Relaxed crystal structures

Ga8O5(BO4)(BO3)3 (Cm), relaxed in r2SCAN:
{"group": "Cm", "cell": {"a": 15.157, "b": 5.738, "c": 10.84, "beta": 134.01}, "sites": [["Ga", "2a", 0, 0, 0], ["Ga", "2a", 0.014, 0, 0.5555], ["Ga", "2a", 0.1478, 0, 0.4558], ["Ga", "2a", 0.8184, 0, 0.1646], ["Ga", "4b", 0.2423, 0.2491, 0.3237], ["Ga", "4b", 0.2455, 0.2474, 0.8314], ["B", "2a", 0.2048, 0, 0.0426], ["B", "2a", 0.4914, 0, 0.0368], ["B", "2a", 0.4916, 0, 0.5978], ["B", "2a", 0.7285, 0, 0.5608], ["O", "2a", 0.0735, 0, 0.9248], ["O", "2a", 0.127, 0, 0.245], ["O", "2a", 0.1935, 0, 0.6727], ["O", "2a", 0.2475, 0, 0.9548], ["O", "2a", 0.3659, 0, 0.478], ["O", "2a", 0.6141, 0, 0.1747], ["O", "2a", 0.7501, 0, 0.7058], ["O", "2a", 0.7858, 0, 0.9693], ["O", "2a", 0.8491, 0, 0.4249], ["O", "2a", 0.9879, 0, 0.3558], ["O", "4b", 0.0581, 0.2953, 0.66], ["O", "4b", 0.2178, 0.2927, 0.4862], ["O", "4b", 0.2584, 0.2127, 0.162], ["O", "4b", 0.4263, 0.2079, 0.9642]]}
